Relaxed surfaces of NbTc2As (Fm-3m)

Miller indices refer to the conventional cell with roughly a = 6.2 Å. A slab's termination, or an adsorbate's site, needn't be the most stable one. Unless it was free, the lattice is the bulk crystal's, which may come from another functional.

A (110) slab (4 As, 4 Nb and 8 Tc atoms), relaxed in RPBE:
16
Lattice="4.4268 0 0 0 6.2604 0 0 0 21.4202" pbc="T T F"
As 0 3.13 7.31
Nb 0 0 7.362
Tc 2.213 1.624 7.543
Tc 2.213 4.637 7.543
Tc 0 1.524 9.542
Tc 0 4.736 9.542
As 2.213 0 9.56
Nb 2.213 3.13 9.634
Nb 0 0 11.786
Tc 2.213 1.606 11.878
As 0 3.13 11.86
Tc 2.213 4.655 11.878
Tc 0 1.506 13.878
Tc 0 4.754 13.878
As 2.213 0 14.111
Nb 2.213 3.13 14.059

A (110) slab with H added as an adsorbate (8 As, 1 H, 8 Nb and 16 Tc atoms), relaxed in RPBE with the first 16 atoms held:
33
Lattice="4.4268 6.2604 0 -4.4268 6.2604 0 0 0 21.4202" pbc="T T F"
Nb 0 0 6.112
As 0 3.13 6.06
Nb 0 6.26 6.112
As 0 9.391 6.06
Tc -2.213 4.637 6.293
Tc 2.213 4.637 6.293
Tc -2.213 7.884 6.293
Tc 2.213 7.884 6.293
Tc 0 1.524 8.292
Tc 0 4.736 8.292
As -2.213 6.26 8.31
As 2.213 6.26 8.31
Tc 0 7.785 8.292
Tc 0 10.996 8.292
Nb -2.213 3.13 8.384
Nb 2.213 3.13 8.384
Nb 0 6.267 10.516
Nb 0 12.515 10.516
As 0 3.129 10.629
Tc -2.203 4.654 10.639
Tc 2.203 4.654 10.639
Tc -2.223 7.866 10.638
Tc 2.223 7.866 10.638
As 0 9.388 10.631
Tc 0 7.744 12.633
Tc 0 11.029 12.631
Tc 0 1.46 12.676
Tc 0 4.795 12.678
Nb -2.188 9.394 12.806
Nb 2.188 9.394 12.806
As -2.214 6.258 12.882
As 2.214 6.258 12.882
H 0 3.131 13.652

A (110) slab with H added as an adsorbate (8 As, 1 H, 8 Nb and 16 Tc atoms), relaxed in RPBE with the first 16 atoms held:
33
Lattice="4.4268 6.2604 0 -4.4268 6.2604 0 0 0 21.4202" pbc="T T F"
Nb 0 0 6.112
As 0 3.13 6.06
Nb 0 6.26 6.112
As 0 9.391 6.06
Tc -2.213 4.637 6.293
Tc 2.213 4.637 6.293
Tc -2.213 7.884 6.293
Tc 2.213 7.884 6.293
Tc 0 1.524 8.292
Tc 0 4.736 8.292
As -2.213 6.26 8.31
As 2.213 6.26 8.31
Tc 0 7.785 8.292
Tc 0 10.996 8.292
Nb -2.213 3.13 8.384
Nb 2.213 3.13 8.384
Nb -0.003 0.008 10.522
Nb -0.003 6.252 10.522
As 0.006 3.129 10.639
Tc -2.211 4.656 10.635
Tc 2.209 4.661 10.633
Tc -2.218 7.861 10.633
Tc 2.216 7.864 10.634
As -0.003 9.388 10.627
Tc -0.004 7.726 12.633
Tc -0.004 11.053 12.632
Tc 0.008 1.497 12.686
Tc 0.008 4.761 12.686
Nb -2.167 9.391 12.802
Nb 2.142 9.391 12.79
As -2.218 6.255 12.876
As 2.209 6.263 12.875
H -0.412 3.13 13.672

A (110) slab with S added as an adsorbate (8 As, 8 Nb, 1 S and 16 Tc atoms), relaxed in RPBE with the first 16 atoms held:
33
Lattice="4.4268 6.2604 0 -4.4268 6.2604 0 0 0 21.4202" pbc="T T F"
Nb 0 0 6.112
As 0 3.13 6.06
Nb 0 6.26 6.112
As 0 9.391 6.06
Tc -2.213 4.637 6.293
Tc 2.213 4.637 6.293
Tc -2.213 7.884 6.293
Tc 2.213 7.884 6.293
Tc 0 1.524 8.292
Tc 0 4.736 8.292
As -2.213 6.26 8.31
As 2.213 6.26 8.31
Tc 0 7.785 8.292
Tc 0 10.996 8.292
Nb -2.213 3.13 8.384
Nb 2.213 3.13 8.384
Nb 0.004 6.306 10.462
Nb -0.003 12.475 10.461
As 0 3.129 10.598
As 0 9.39 10.643
Tc -2.172 4.648 10.662
Tc 2.173 4.646 10.662
Tc -2.255 7.872 10.662
Tc 2.254 7.874 10.663
Tc -0.001 4.735 12.648
Tc -0.001 7.741 12.591
Tc 0.001 11.037 12.591
Tc 0 1.521 12.65
As -2.213 6.26 12.816
As 2.214 6.259 12.82
Nb -2.209 9.39 12.924
Nb 2.209 9.392 12.926
S 0.002 3.129 14.435

A (331) slab with H added as an adsorbate (12 As, 1 H, 12 Nb and 24 Tc atoms), relaxed in RPBE with the first 25 atoms held:
49
Lattice="8.8536 0 0 2.2134 9.648 0 0 0 23.3974" pbc="T T F"
As 4.452 2.757 6.297
Nb 2.265 9.14 6.604
Tc 2.117 1.324 6.868
Tc 6.768 1.321 6.885
Nb 6.609 9.463 6.855
Tc 8.881 8.038 7.388
As 6.664 6.542 7.532
Tc 4.392 7.999 7.537
As 2.195 6.446 7.555
Tc 4.443 5.143 8.028
Tc 8.85 1.885 8.124
Nb 2.275 3.634 8.097
Nb 6.595 3.655 8.127
Tc 8.855 5.063 8.092
Tc 4.425 1.945 8.681
As 6.582 0.45 9.127
As 2.261 0.454 9.137
Tc 6.632 8.621 9.321
Tc 2.215 8.666 9.257
Nb 8.881 7.088 9.735
Nb 4.399 6.976 10.056
Tc 2.221 5.516 10.172
Tc 6.637 5.539 10.166
As 8.836 4.041 10.418
As 4.444 4.084 10.479
Tc 2.209 2.61 10.723
Tc 6.639 2.604 10.729
Nb 8.864 1.156 10.842
Nb 4.423 1.02 11.177
Tc 8.868 9.147 11.564
Tc 4.415 9.154 11.586
As 6.654 7.685 11.822
As 2.178 7.635 11.864
Tc 8.852 6.124 12.175
Tc 4.438 6.159 12.503
Tc 4.43 3.015 12.821
Nb 2.193 4.507 12.809
Nb 6.664 4.497 12.803
Tc 8.85 2.931 12.925
Tc 8.828 0.22 13.334
As 2.255 1.608 13.363
As 6.589 1.599 13.376
Tc 4.432 0.12 13.525
Tc 6.795 6.792 14.064
Nb 4.372 8.33 14.084
Nb 8.908 8.313 14.091
Tc 2.143 6.779 14.178
As 8.891 5.22 14.551
H 3.335 7.216 15.436
